Relaxed point defects in MgIn2GeN4 (I-42m)

Each is one defect in a periodic cell, named by the atoms that it adds and removes. Nearby atoms may have rearranged, and its site needn't be the most stable one. Unless it was free, the lattice is the bulk crystal's, which may come from another functional.

Mg in place of one N atom (Ge8In16Mg9N31, charge +3), loosely relaxed in r2SCAN:
64
Lattice="-9.6757 0 0 0 -9.6757 0 -4.8378 -4.8378 9.2946" pbc="T T T"
Ge -2.415 -7.263 0.007
Mg -4.86 -4.858 0.015
Ge -7.27 -2.406 0.011
Mg -4.898 -0.009 0.001
N -6.181 -8.384 1.009
N -1.311 -8.413 1.014
N -8.384 -6.168 0.99
N -3.524 -6.149 1.002
N -1.303 -3.574 0.97
N -6.153 -3.519 1.001
N -8.421 -1.305 1.026
N -3.569 -1.306 0.97
In -7.277 -4.84 2.246
In -2.496 -9.681 2.265
In -7.362 -9.617 2.288
In -9.628 -7.341 2.263
In -4.839 -7.277 2.251
In -2.387 -4.871 2.278
In -9.685 -2.501 2.268
In -4.873 -2.383 2.279
N -5.778 -5.779 3.4
N -10.915 -10.915 3.523
N -3.628 -3.628 3.531
N -6.042 -10.758 3.577
N -3.76 -8.567 3.592
N -10.755 -6.042 3.576
N -8.562 -3.766 3.59
Ge -4.71 -4.714 4.528
Ge -4.918 -9.647 4.595
Mg -2.448 -7.276 4.585
Ge -9.654 -4.908 4.596
Mg -7.274 -2.457 4.588
Ge -9.969 -9.988 4.729
Mg -2.46 -2.45 4.675
Mg -8.205 -8.144 4.826
Mg -6.465 -6.437 5.093
N -8.575 -10.785 5.643
N -10.746 -8.566 5.629
N -6.138 -8.464 5.58
N -8.483 -6.116 5.601
N -3.79 -5.986 5.617
N -5.987 -3.804 5.624
N -3.8 -10.75 5.662
N -10.761 -3.794 5.655
In -4.865 -12.138 6.926
In -12.138 -4.865 6.923
In -9.709 -12.155 6.987
In -12.136 -9.703 6.977
In -4.794 -7.301 7.049
In -7.256 -9.711 7.057
In -9.713 -7.248 7.081
In -7.303 -4.793 7.072
N -13.23 -13.234 8.21
N -10.985 -10.989 8.225
N -6.13 -11.027 8.229
N -6.161 -6.17 8.221
N -11.031 -6.124 8.239
N -8.421 -13.215 8.29
N -13.197 -8.401 8.27
N -8.4 -8.407 8.265
Ge -12.117 -12.116 9.245
Mg -4.847 -9.727 9.276
Ge -7.276 -7.28 9.286
Mg -4.856 -4.854 9.259

Mg in place of one N atom (Ge8In16Mg9N31, charge +5), loosely relaxed in r2SCAN:
64
Lattice="-9.6757 0 0 0 -9.6757 0 -4.8378 -4.8378 9.2946" pbc="T T T"
N -1.327 -8.446 1.036
N -6.142 -8.331 1.007
N -3.509 -6.151 0.959
N -8.338 -6.13 0.997
N -1.308 -3.569 0.964
N -6.155 -3.505 0.957
N -8.457 -1.326 1.037
N -3.57 -1.304 0.958
In -7.092 -9.824 2.079
In -9.822 -7.083 2.08
In -2.524 -9.694 2.286
In -4.79 -7.245 2.255
In -7.246 -4.789 2.252
In -2.438 -4.833 2.26
In -9.699 -2.524 2.29
In -4.832 -2.437 2.256
N -5.763 -5.761 3.38
N -10.935 -10.933 3.518
N -3.654 -3.655 3.546
N -6 -10.797 3.576
N -3.764 -8.558 3.609
N -10.794 -6.002 3.579
N -8.555 -3.766 3.609
Ge -4.911 -9.653 4.604
Mg -2.442 -7.268 4.593
Ge -9.657 -4.905 4.607
Ge -4.742 -4.739 4.566
Mg -7.269 -2.443 4.593
Mg -2.495 -2.486 4.678
Mg -6.651 -6.633 4.839
Ge -10.123 -10.122 4.862
Mg -8.385 -8.362 5.385
N -8.537 -10.666 5.61
N -10.656 -8.533 5.608
N -6.173 -8.522 5.589
N -8.532 -6.161 5.604
N -3.751 -5.968 5.618
N -5.97 -3.753 5.62
N -3.784 -10.743 5.664
N -10.746 -3.776 5.663
In -4.832 -12.146 6.925
In -12.148 -4.829 6.924
In -9.684 -12.159 6.993
In -12.156 -9.686 6.991
In -4.84 -7.248 6.972
In -7.245 -4.838 6.983
In -7.152 -9.761 7.185
In -9.761 -7.151 7.201
N -13.227 -13.229 8.243
N -8.358 -13.229 8.222
N -10.977 -10.984 8.202
N -13.224 -8.36 8.213
N -8.382 -8.387 8.217
N -6.144 -6.153 8.228
N -6.046 -11.067 8.302
N -11.073 -6.046 8.307
Ge -12.108 -12.102 9.231
Mg -9.67 -14.477 9.267
Ge -7.252 -12.133 9.279
Mg -14.487 -9.661 9.26
Mg -9.694 -9.692 9.276
Ge -7.255 -7.255 9.271
Ge -12.145 -7.249 9.281
Mg -4.86 -4.856 9.268

Mg in place of one N atom (Ge8In16Mg9N31, charge -1), loosely relaxed in r2SCAN:
64
Lattice="-9.6757 0 0 0 -9.6757 0 -4.8378 -4.8378 9.2946" pbc="T T T"
Ge -2.359 -7.325 0.03
Mg -4.827 -4.832 0.004
Ge -7.303 -2.333 0.064
N -6.018 -8.329 0.876
N -8.328 -6.03 0.904
N -3.49 -6.171 1.016
N -1.329 -3.583 0.997
N -6.156 -3.487 1.022
N -3.583 -1.337 0.987
N -1.208 -8.469 1.119
N -8.44 -1.19 1.16
Mg -9.654 -9.661 2.335
In -2.635 -9.705 2.336
In -4.837 -7.227 2.299
In -2.428 -4.867 2.332
In -7.219 -4.827 2.297
In -9.702 -2.633 2.349
In -4.848 -2.431 2.34
In -7.071 -9.375 2.44
In -9.472 -7.113 2.353
N -10.834 -10.835 3.52
N -5.938 -10.797 3.622
N -3.765 -8.52 3.649
N -10.772 -5.958 3.616
N -5.924 -5.919 3.601
N -3.689 -3.706 3.624
N -8.514 -3.771 3.651
Mg -7.279 -12.061 4.648
Mg -7.2 -7.25 4.609
Ge -4.816 -4.815 4.641
Mg -12.069 -12.077 4.66
Ge -4.852 -9.679 4.676
Mg -12.072 -7.275 4.653
Ge -9.665 -4.865 4.677
Ge -9.663 -9.575 4.803
N -3.706 -10.771 5.697
N -5.998 -8.579 5.691
N -8.561 -6.028 5.672
N -3.714 -5.954 5.662
N -10.763 -3.719 5.686
N -5.958 -3.711 5.657
N -8.581 -10.844 5.756
N -10.911 -8.552 5.822
In -4.844 -12.081 6.937
In -4.844 -7.265 6.934
In -7.256 -4.854 6.923
In -12.081 -4.835 6.936
In -9.651 -12.13 7.042
In -7.275 -9.713 7.009
In -9.716 -7.268 7.025
In -12.164 -9.653 7.086
N -13.182 -13.18 8.202
N -6.153 -6.156 8.224
N -8.312 -13.276 8.288
N -6.118 -11.017 8.284
N -10.946 -10.943 8.252
N -8.381 -8.382 8.275
N -13.267 -8.283 8.336
N -11.016 -6.104 8.29
Mg -4.817 -4.831 9.05
Ge -12.06 -12.068 9.246
Mg -4.862 -9.659 9.249
Mg -9.658 -4.86 9.249
Ge -7.259 -7.263 9.279

Mg in place of one N atom (Ge8In16Mg9N31, charge +2, atomic moments summing to 0.7 μB), loosely relaxed in r2SCAN:
64
Lattice="-9.6757 0 0 0 -9.6757 0 -4.8378 -4.8378 9.2946" pbc="T T T"
Ge -2.433 -7.254 0.013
Mg -4.863 -4.858 0.004
Ge -7.261 -2.419 0.01
Mg -4.899 -0.031 0.019
N -8.384 -6.125 0.939
N -6.176 -8.38 0.992
N -1.321 -8.409 1.004
N -3.535 -6.137 1.019
N -1.302 -3.559 0.975
N -6.145 -3.523 1.016
N -8.425 -1.316 1.01
N -3.552 -1.307 0.991
In -9.6 -7.333 2.213
In -7.28 -4.854 2.249
In -2.452 -9.696 2.301
In -7.394 -9.599 2.263
In -4.852 -7.28 2.259
In -2.381 -4.865 2.282
In -9.699 -2.473 2.293
In -4.876 -2.372 2.289
N -5.805 -5.802 3.439
N -3.622 -3.615 3.539
N -10.859 -10.877 3.586
N -6.071 -10.753 3.572
N -3.767 -8.577 3.582
N -10.755 -6.055 3.563
N -8.57 -3.773 3.577
Ge -4.701 -4.711 4.52
Ge -4.933 -9.644 4.589
Mg -8.11 -7.99 4.616
Mg -2.441 -7.302 4.591
Ge -9.661 -4.911 4.589
Mg -7.288 -2.475 4.605
Mg -12.108 -12.096 4.678
Ge -9.779 -9.891 4.709
Mg -6.396 -6.364 5.229
N -6.136 -8.449 5.574
N -8.478 -6.092 5.602
N -3.808 -6.002 5.618
N -5.991 -3.832 5.633
N -8.577 -10.922 5.731
N -3.83 -10.762 5.658
N -10.802 -8.595 5.666
N -10.787 -3.823 5.652
In -4.885 -12.138 6.933
In -12.146 -4.887 6.931
In -9.737 -12.186 6.999
In -12.132 -9.723 6.956
In -7.302 -9.723 6.999
In -9.719 -7.287 7.026
In -4.779 -7.341 7.069
In -7.347 -4.769 7.1
N -13.237 -13.238 8.206
N -10.992 -10.996 8.226
N -6.156 -11.015 8.227
N -6.172 -6.176 8.19
N -11.016 -6.144 8.236
N -8.446 -13.222 8.338
N -13.188 -8.421 8.281
N -8.403 -8.409 8.258
Ge -12.122 -12.109 9.238
Mg -4.867 -9.713 9.262
Ge -7.286 -7.285 9.277
Mg -4.865 -4.857 9.253

Mg in place of one N atom (Ge8In16Mg9N31, charge +4, atomic moments summing to 0.5 μB), loosely relaxed in r2SCAN:
64
Lattice="-9.6757 0 0 0 -9.6757 0 -4.8378 -4.8378 9.2946" pbc="T T T"
Mg -4.856 -4.852 0.012
Ge -7.286 -2.395 0
N -6.154 -8.355 0.997
N -1.308 -8.424 1.034
N -3.508 -6.15 0.977
N -8.358 -6.146 0.987
N -1.305 -3.569 0.976
N -6.156 -3.505 0.978
N -8.432 -1.304 1.038
N -3.57 -1.301 0.972
In -7.246 -9.681 2.213
In -4.807 -7.261 2.244
In -9.684 -7.235 2.206
In -7.263 -4.808 2.242
In -2.512 -9.679 2.273
In -2.409 -4.855 2.272
In -9.682 -2.513 2.275
In -4.858 -2.405 2.27
N -5.766 -5.764 3.375
N -10.943 -10.942 3.512
N -3.649 -3.648 3.537
N -6.021 -10.77 3.579
N -3.761 -8.557 3.604
N -10.769 -6.021 3.579
N -8.555 -3.764 3.603
Ge -4.91 -9.649 4.603
Mg -2.447 -7.265 4.588
Ge -9.653 -4.905 4.604
Ge -4.736 -4.73 4.551
Mg -7.268 -2.447 4.587
Mg -2.492 -2.483 4.677
Ge -10.108 -10.11 4.835
Mg -6.59 -6.58 4.911
Mg -8.349 -8.327 5.049
N -8.555 -10.702 5.611
N -10.69 -8.549 5.604
N -6.156 -8.501 5.585
N -8.51 -6.149 5.596
N -3.767 -5.972 5.617
N -5.977 -3.766 5.621
N -3.783 -10.742 5.664
N -10.747 -3.778 5.662
In -4.847 -12.136 6.925
In -12.138 -4.846 6.923
In -9.683 -12.163 7.003
In -12.155 -9.682 7
In -4.828 -7.261 7.004
In -7.262 -4.827 7.011
In -7.211 -9.715 7.128
In -9.719 -7.207 7.14
N -13.224 -13.227 8.222
N -10.972 -10.978 8.21
N -13.221 -8.367 8.248
N -6.152 -6.158 8.237
N -8.371 -13.229 8.257
N -6.09 -11.038 8.256
N -8.392 -8.395 8.268
N -11.045 -6.09 8.259
Ge -12.107 -12.105 9.231
Ge -7.237 -12.114 9.292
Mg -4.837 -9.695 9.275
Ge -7.263 -7.262 9.292
Mg -4.854 -4.85 9.265
Mg -9.704 -4.832 9.28

Mg in place of one Ge atom (Ge7In16Mg9N32, charge -2), relaxed in r2SCAN:
64
Lattice="-9.6757 0 0 0 -9.6757 0 -4.8378 -4.8378 9.2946" pbc="T T T"
Mg -9.68 -9.673 0.027
Ge -2.42 -7.258 0.011
Ge -7.265 -2.413 0.011
N -6.128 -8.371 1
N -1.311 -8.368 1.049
N -8.376 -6.123 0.999
N -3.549 -6.129 1.028
N -1.308 -3.551 0.999
N -6.136 -3.541 1.03
N -8.375 -1.303 1.048
N -3.555 -1.302 0.999
In -2.413 -9.707 2.339
In -7.268 -9.644 2.339
In -9.648 -7.266 2.34
In -4.852 -7.26 2.311
In -7.263 -4.849 2.311
In -2.417 -4.826 2.311
In -9.71 -2.411 2.338
In -4.828 -2.414 2.311
N -10.903 -10.903 3.557
N -5.941 -10.799 3.599
N -3.738 -8.553 3.599
N -8.45 -8.451 3.559
N -10.8 -5.941 3.599
N -5.948 -5.947 3.609
N -8.554 -3.737 3.598
N -3.73 -3.729 3.609
Mg -9.682 -9.673 4.646
Ge -4.842 -9.674 4.647
Mg -7.251 -7.244 4.643
Mg -2.434 -7.244 4.649
Ge -9.68 -4.835 4.646
Ge -4.842 -4.836 4.647
Mg -7.253 -2.426 4.648
Mg -2.434 -2.426 4.643
N -8.457 -10.898 5.735
N -3.741 -10.796 5.696
N -5.944 -8.551 5.693
N -10.907 -8.448 5.735
N -8.557 -5.937 5.695
N -3.734 -5.943 5.686
N -10.802 -3.734 5.693
N -5.951 -3.727 5.683
In -9.649 -12.084 6.954
In -4.853 -12.089 6.982
In -7.27 -9.706 6.953
In -12.089 -9.643 6.955
In -9.712 -7.264 6.953
In -4.83 -7.259 6.982
In -12.093 -4.848 6.982
In -7.264 -4.825 6.981
N -10.983 -10.98 8.246
N -8.373 -8.371 8.243
N -13.222 -13.22 8.264
N -8.375 -13.229 8.293
N -6.126 -10.979 8.293
N -13.231 -8.372 8.294
N -10.982 -6.124 8.294
N -6.134 -6.131 8.264
Mg -9.68 -14.512 9.293
Ge -12.095 -12.089 9.282
Mg -9.68 -9.672 9.264
Mg -4.842 -9.675 9.293
Ge -7.265 -7.259 9.281

Mg in place of one Ge atom (Ge7In16Mg9N32, charge -1, atomic moments summing to 0.8 μB), relaxed in r2SCAN:
64
Lattice="-9.6757 0 0 0 -9.6757 0 -4.8378 -4.8378 9.2946" pbc="T T T"
Mg -9.681 -9.673 0.016
Mg -4.841 -9.672 -0.001
Ge -2.423 -7.255 0.008
Mg -0.006 -4.838 -0.001
Ge -7.264 -2.415 0.009
N -6.125 -8.366 1.005
N -1.31 -8.368 1.044
N -8.374 -6.126 1.006
N -3.548 -6.13 1.029
N -1.312 -3.553 1.005
N -6.137 -3.541 1.032
N -8.377 -1.301 1.043
N -3.553 -1.305 1.006
In -7.253 -9.659 2.322
In -2.426 -9.69 2.326
In -9.664 -7.253 2.327
In -4.848 -7.255 2.316
In -7.26 -4.846 2.314
In -2.423 -4.83 2.317
In -9.695 -2.425 2.321
In -4.833 -2.418 2.315
N -10.899 -10.901 3.533
N -8.453 -8.455 3.534
N -5.942 -10.797 3.599
N -3.735 -8.553 3.601
N -5.952 -5.95 3.611
N -10.8 -5.943 3.602
N -8.556 -3.736 3.599
N -3.728 -3.726 3.612
Ge -4.842 -9.674 4.646
Ge -9.679 -4.836 4.646
Mg -7.248 -2.431 4.646
Mg -9.682 -9.672 4.666
Mg -7.251 -7.244 4.66
Mg -2.439 -7.239 4.651
Ge -4.842 -4.836 4.653
Mg -2.433 -2.427 4.66
N -8.457 -10.898 5.727
N -3.735 -10.792 5.694
N -5.949 -8.556 5.691
N -10.904 -8.45 5.728
N -8.561 -5.943 5.694
N -3.734 -5.943 5.688
N -10.798 -3.729 5.691
N -5.952 -3.726 5.684
In -9.649 -12.087 6.962
In -4.852 -12.09 6.981
In -7.267 -9.705 6.961
In -12.092 -9.641 6.963
In -9.713 -7.262 6.963
In -4.832 -7.259 6.982
In -12.093 -4.846 6.982
In -7.263 -4.826 6.981
N -10.981 -10.979 8.247
N -8.375 -8.373 8.246
N -13.22 -13.217 8.263
N -8.373 -13.227 8.291
N -6.127 -10.98 8.29
N -13.232 -8.374 8.295
N -10.98 -6.123 8.296
N -6.136 -6.134 8.263
Ge -12.095 -12.09 9.281
Mg -9.681 -9.672 9.272
Ge -7.264 -7.259 9.28

Mg in place of one In atom (Ge8In15Mg9N32, charge -1), relaxed in r2SCAN:
64
Lattice="-9.6757 0 0 0 -9.6757 0 -4.8378 -4.8378 9.2946" pbc="T T T"
Mg -4.838 -9.671 0
Mg -9.682 -9.637 0.023
Ge -2.397 -7.266 0.019
Ge -7.282 -7.244 0.019
Mg -9.672 -4.87 0.023
Mg -4.84 -4.836 -0.001
Ge -7.262 -2.416 0.003
Ge -2.414 -2.416 0.002
N -6.137 -8.376 1.024
N -3.54 -6.132 1.023
N -6.147 -3.539 1.037
N -1.3 -3.537 1.031
N -8.376 -1.295 1.03
N -3.529 -1.293 1.034
N -1.266 -8.319 1.066
N -8.411 -6.189 1.065
In -7.291 -9.636 2.333
In -2.383 -9.64 2.304
Mg -9.677 -7.252 2.315
In -4.838 -7.254 2.313
In -7.294 -4.869 2.304
In -2.385 -4.872 2.332
In -9.676 -2.416 2.324
In -4.837 -2.417 2.318
N -10.797 -10.794 3.614
N -5.959 -10.784 3.601
N -3.714 -8.555 3.606
N -8.611 -8.516 3.569
N -10.739 -5.993 3.572
N -5.959 -5.955 3.606
N -8.552 -3.716 3.614
N -3.713 -3.727 3.602
Ge -4.839 -9.666 4.634
Ge -9.666 -9.646 4.616
Mg -7.296 -7.255 4.611
Mg -12.059 -7.249 4.613
Ge -9.688 -4.858 4.617
Ge -4.838 -4.84 4.635
Mg -7.259 -2.413 4.635
Mg -2.418 -2.416 4.635
N -8.562 -10.784 5.671
N -3.724 -10.788 5.672
N -10.795 -8.558 5.684
N -5.964 -8.546 5.665
N -3.713 -5.96 5.668
N -8.557 -5.947 5.684
N -10.791 -3.721 5.669
N -5.953 -3.717 5.671
In -9.675 -12.092 6.964
In -4.837 -12.092 6.967
In -12.093 -9.675 6.969
In -7.257 -9.673 6.963
In -9.675 -7.254 6.964
In -4.838 -7.255 6.965
In -12.092 -4.835 6.963
In -7.256 -4.834 6.969
N -13.207 -13.213 8.247
N -6.142 -10.975 8.248
N -8.371 -13.21 8.26
N -10.98 -10.979 8.261
N -13.218 -8.38 8.264
N -8.373 -8.371 8.259
N -10.976 -6.141 8.26
N -6.13 -6.131 8.265

Ge in place of one N atom (Ge9In16Mg8N31, charge +1), loosely relaxed in r2SCAN:
64
Lattice="-9.6757 0 0 0 -9.6757 0 -4.8378 -4.8378 9.2946" pbc="T T T"
Ge -7.229 -2.391 0.06
N -1.386 -8.421 0.928
N -3.554 -6.16 0.928
N -8.405 -6.085 0.876
N -6.119 -8.378 0.959
N -6.122 -3.533 1.043
N -1.329 -3.508 1.002
N -3.563 -1.307 1.015
N -8.352 -1.239 1.107
In -9.861 -7.12 2.057
In -4.796 -7.282 2.232
In -2.513 -4.798 2.227
In -2.429 -9.699 2.304
In -7.113 -9.63 2.341
In -7.277 -4.887 2.254
In -9.685 -2.424 2.313
In -4.846 -2.41 2.33
N -10.952 -5.936 3.516
N -5.801 -5.854 3.461
N -10.831 -10.829 3.619
N -3.75 -8.598 3.585
N -8.582 -3.788 3.562
N -3.679 -3.657 3.603
N -5.959 -10.827 3.673
Ge -8.569 -8.046 3.962
Ge -9.742 -4.919 4.506
Mg -2.482 -7.285 4.621
Ge -4.785 -4.771 4.593
Mg -7.327 -2.451 4.625
Ge -4.783 -9.739 4.681
Mg -12.064 -2.469 4.666
Ge -9.879 -9.76 4.834
Mg -6.551 -7.059 4.847
N -8.584 -6.284 5.375
N -6.011 -3.766 5.625
N -8.632 -10.873 5.721
N -3.699 -10.883 5.704
N -3.775 -5.965 5.657
N -10.762 -3.842 5.66
N -11.009 -8.605 5.814
N -5.777 -8.635 5.83
In -7.293 -9.687 6.913
In -7.282 -4.907 6.898
In -9.73 -12.176 6.975
In -4.89 -12.147 6.952
In -9.753 -7.329 6.974
In -12.118 -4.874 6.951
In -12.227 -9.733 7.103
In -4.741 -7.245 7.093
N -13.239 -13.255 8.229
N -8.406 -13.311 8.176
N -10.987 -11.025 8.248
N -6.18 -11.003 8.205
N -8.392 -8.388 8.223
N -10.985 -6.142 8.248
N -6.174 -6.147 8.225
N -13.217 -8.345 8.393
Ge -7.31 -12.134 9.188
Mg -9.708 -9.688 9.248
Mg -4.919 -9.648 9.241
Ge -12.126 -12.124 9.252
Ge -7.301 -7.256 9.266
Mg -9.681 -4.873 9.259
Mg -4.851 -4.845 9.291

Ge in place of one N atom (Ge9In16Mg8N31, charge +3), loosely relaxed in r2SCAN:
64
Lattice="-9.6757 0 0 0 -9.6757 0 -4.8378 -4.8378 9.2946" pbc="T T T"
Ge -2.445 -2.443 0.03
Mg -4.846 -0.042 0.005
N -6.135 -8.363 0.947
N -8.369 -6.119 0.93
N -1.299 -8.415 1.03
N -3.514 -6.146 0.977
N -6.15 -3.51 0.976
N -1.299 -3.532 1.043
N -8.421 -1.293 1.027
N -3.534 -1.296 1.041
In -7.223 -9.661 2.173
In -4.821 -7.267 2.225
In -9.65 -7.218 2.175
In -7.27 -4.824 2.221
In -2.425 -9.687 2.344
In -2.415 -4.858 2.285
In -9.688 -2.427 2.344
In -4.86 -2.414 2.283
N -5.708 -5.707 3.337
N -6.079 -10.807 3.573
N -3.799 -8.58 3.58
N -10.806 -6.076 3.572
N -8.576 -3.8 3.579
N -3.58 -3.577 3.579
N -10.735 -10.739 3.656
Ge -8.135 -8.112 4.467
Ge -4.684 -4.683 4.532
Ge -4.95 -9.678 4.555
Mg -2.479 -7.326 4.629
Ge -9.686 -4.939 4.555
Mg -7.327 -2.483 4.632
Mg -12.05 -12.04 4.684
Ge -9.791 -9.798 4.955
Mg -6.447 -6.424 4.984
N -6.255 -8.469 5.478
N -8.491 -6.244 5.491
N -3.82 -5.998 5.615
N -6.005 -3.832 5.621
N -3.866 -10.754 5.662
N -10.759 -3.852 5.658
N -8.585 -10.947 5.805
N -10.942 -8.59 5.803
In -4.899 -12.144 6.932
In -12.143 -4.892 6.929
In -9.726 -12.23 7.035
In -12.228 -9.731 7.032
In -7.316 -9.73 7.036
In -9.735 -7.319 7.044
In -4.827 -7.27 7.052
In -7.282 -4.83 7.064
N -13.244 -13.245 8.2
N -11.002 -11.008 8.214
N -6.125 -11.004 8.243
N -6.172 -6.175 8.247
N -11.007 -6.124 8.243
N -8.384 -13.268 8.31
N -13.264 -8.377 8.295
N -8.389 -8.393 8.284
Ge -12.123 -12.115 9.219
Ge -7.24 -12.106 9.292
Mg -9.705 -9.703 9.282
Mg -4.884 -9.676 9.293
Ge -12.113 -7.239 9.285
Mg -4.859 -4.853 9.271

Ge in place of one N atom (Ge9In16Mg8N31, charge +5), loosely relaxed in r2SCAN:
64
Lattice="-9.6757 0 0 0 -9.6757 0 -4.8378 -4.8378 9.2946" pbc="T T T"
Mg -4.876 -4.871 0.011
Ge -2.449 -2.446 0.01
N -6.17 -8.367 1.01
N -1.332 -8.422 1
N -8.372 -6.164 0.999
N -3.531 -6.146 0.998
N -1.299 -3.555 0.995
N -6.15 -3.527 1.004
N -8.435 -1.328 1.003
N -3.556 -1.294 0.992
In -7.171 -9.79 2.143
In -9.788 -7.165 2.144
In -2.483 -9.683 2.297
In -4.835 -7.258 2.259
In -7.263 -4.836 2.259
In -2.418 -4.847 2.263
In -9.692 -2.48 2.301
In -4.844 -2.416 2.263
N -5.763 -5.76 3.407
N -3.589 -3.592 3.548
N -10.81 -10.803 3.566
N -6.047 -10.825 3.592
N -3.791 -8.575 3.59
N -10.822 -6.048 3.596
N -8.576 -3.791 3.589
Ge -4.685 -4.67 4.512
Ge -4.929 -9.678 4.556
Ge -7.995 -7.979 4.602
Mg -2.497 -7.295 4.615
Ge -9.679 -4.922 4.561
Mg -7.299 -2.494 4.613
Mg -12.09 -12.078 4.675
Ge -9.925 -9.926 4.868
Mg -6.295 -6.321 5.207
N -6.257 -8.429 5.48
N -8.435 -6.242 5.501
N -3.851 -5.999 5.626
N -6.002 -3.84 5.631
N -8.578 -10.843 5.7
N -3.843 -10.745 5.663
N -10.834 -8.567 5.699
N -10.754 -3.836 5.657
In -4.884 -12.147 6.928
In -12.15 -4.882 6.923
In -9.742 -12.186 7
In -12.176 -9.742 6.998
In -7.31 -9.714 7.06
In -9.717 -7.302 7.072
In -4.763 -7.275 7.133
In -7.29 -4.778 7.115
N -13.242 -13.245 8.207
N -11.004 -11.009 8.231
N -6.134 -11.013 8.225
N -6.178 -6.178 8.224
N -11.019 -6.131 8.231
N -8.431 -13.215 8.291
N -13.199 -8.426 8.29
N -8.405 -8.407 8.287
Ge -12.135 -12.133 9.238
Ge -7.273 -12.084 9.285
Mg -4.865 -9.705 9.277
Ge -12.088 -7.266 9.291
Mg -9.712 -4.859 9.281
Mg -4.861 -4.851 9.267

Ge in place of one N atom (Ge9In16Mg8N31, charge -1), loosely relaxed in r2SCAN:
64
Lattice="-9.6757 0 0 0 -9.6757 0 -4.8378 -4.8378 9.2946" pbc="T T T"
Mg -9.668 -9.662 0.034
N -6.068 -8.385 0.915
N -8.389 -6.069 0.922
N -1.368 -8.364 0.966
N -3.566 -6.116 1.038
N -6.12 -3.561 1.039
N -1.314 -3.53 1.009
N -8.371 -1.37 0.954
N -3.535 -1.311 1.006
In -7.133 -9.791 2.166
In -9.779 -7.141 2.183
In -2.418 -9.677 2.307
In -4.874 -7.276 2.309
In -7.28 -4.867 2.309
In -2.441 -4.809 2.31
In -9.68 -2.41 2.308
In -4.804 -2.446 2.309
N -10.901 -10.898 3.615
N -5.893 -10.857 3.617
N -3.728 -8.565 3.594
N -10.849 -5.901 3.621
N -5.877 -5.873 3.582
N -8.567 -3.724 3.595
N -3.691 -3.696 3.619
Ge -8.384 -8.407 3.718
Ge -4.825 -9.689 4.647
Mg -2.43 -7.267 4.635
Ge -4.793 -4.788 4.644
Mg -7.274 -2.42 4.633
Ge -9.821 -9.81 4.729
Ge -9.695 -4.816 4.651
Mg -2.461 -2.454 4.68
Mg -6.968 -6.945 4.926
N -8.617 -10.904 5.744
N -3.736 -10.825 5.696
N -10.915 -8.611 5.741
N -3.723 -5.948 5.684
N -10.835 -3.729 5.695
N -5.954 -3.715 5.68
N -5.856 -8.557 5.756
N -8.564 -5.838 5.765
In -7.293 -9.673 6.891
In -9.674 -7.29 6.886
In -9.725 -12.154 7.021
In -4.862 -12.091 6.994
In -12.157 -9.724 7.019
In -4.768 -7.243 7.036
In -12.095 -4.86 6.995
In -7.24 -4.761 7.04
N -6.186 -10.961 8.237
N -8.378 -8.376 8.22
N -10.962 -6.189 8.235
N -13.223 -13.221 8.264
N -8.402 -13.215 8.29
N -10.982 -10.979 8.27
N -13.217 -8.406 8.287
N -6.13 -6.131 8.259
Mg -4.886 -9.649 9.246
Mg -9.653 -4.884 9.244
Ge -12.1 -12.095 9.286
Ge -7.315 -12.063 9.277
Mg -9.679 -9.673 9.268
Ge -12.067 -7.314 9.272
Ge -7.266 -7.262 9.264

Ge in place of one N atom (Ge9In16Mg8N31, charge +2, atomic moments summing to 0.7 μB), loosely relaxed in r2SCAN:
64
Lattice="-9.6757 0 0 0 -9.6757 0 -4.8378 -4.8378 9.2946" pbc="T T T"
Ge -7.239 -2.4 0.041
N -1.368 -8.434 0.938
N -3.546 -6.171 0.944
N -8.377 -6.072 0.861
N -6.134 -8.373 0.975
N -6.125 -3.528 1.028
N -1.326 -3.524 1.019
N -3.556 -1.305 1.021
N -8.381 -1.265 1.081
In -9.831 -7.092 1.973
In -4.799 -7.287 2.242
In -7.265 -4.869 2.248
In -2.498 -4.824 2.244
In -7.152 -9.665 2.278
In -2.43 -9.701 2.314
In -9.693 -2.432 2.322
In -4.848 -2.412 2.32
N -5.793 -5.835 3.443
N -10.888 -6.008 3.526
N -10.811 -10.81 3.627
N -5.996 -10.807 3.649
N -3.755 -8.6 3.587
N -8.577 -3.794 3.565
N -3.663 -3.655 3.596
Ge -8.612 -7.964 4.042
Ge -9.719 -4.92 4.518
Mg -2.488 -7.306 4.632
Ge -4.775 -4.76 4.586
Mg -7.325 -2.453 4.624
Ge -4.815 -9.727 4.661
Mg -12.069 -2.453 4.664
Ge -9.873 -9.775 4.867
Mg -6.541 -6.95 4.88
N -8.579 -6.292 5.399
N -3.779 -5.972 5.645
N -10.762 -3.851 5.646
N -6.011 -3.77 5.625
N -8.615 -10.872 5.726
N -3.728 -10.867 5.69
N -10.996 -8.602 5.823
N -5.853 -8.613 5.771
In -7.292 -9.692 6.943
In -12.124 -4.88 6.944
In -7.267 -4.891 6.936
In -9.723 -12.187 6.967
In -4.889 -12.145 6.951
In -9.755 -7.332 7.015
In -12.227 -9.745 7.09
In -4.757 -7.261 7.071
N -13.239 -13.256 8.226
N -8.408 -13.307 8.194
N -10.977 -11.031 8.233
N -6.169 -11.007 8.221
N -8.392 -8.398 8.245
N -6.174 -6.168 8.226
N -10.994 -6.131 8.254
N -13.222 -8.351 8.361
Ge -12.114 -12.126 9.232
Ge -7.306 -12.136 9.2
Mg -4.913 -9.634 9.233
Mg -9.704 -9.699 9.26
Ge -7.299 -7.268 9.282
Mg -9.682 -4.874 9.271
Mg -4.855 -4.865 9.272
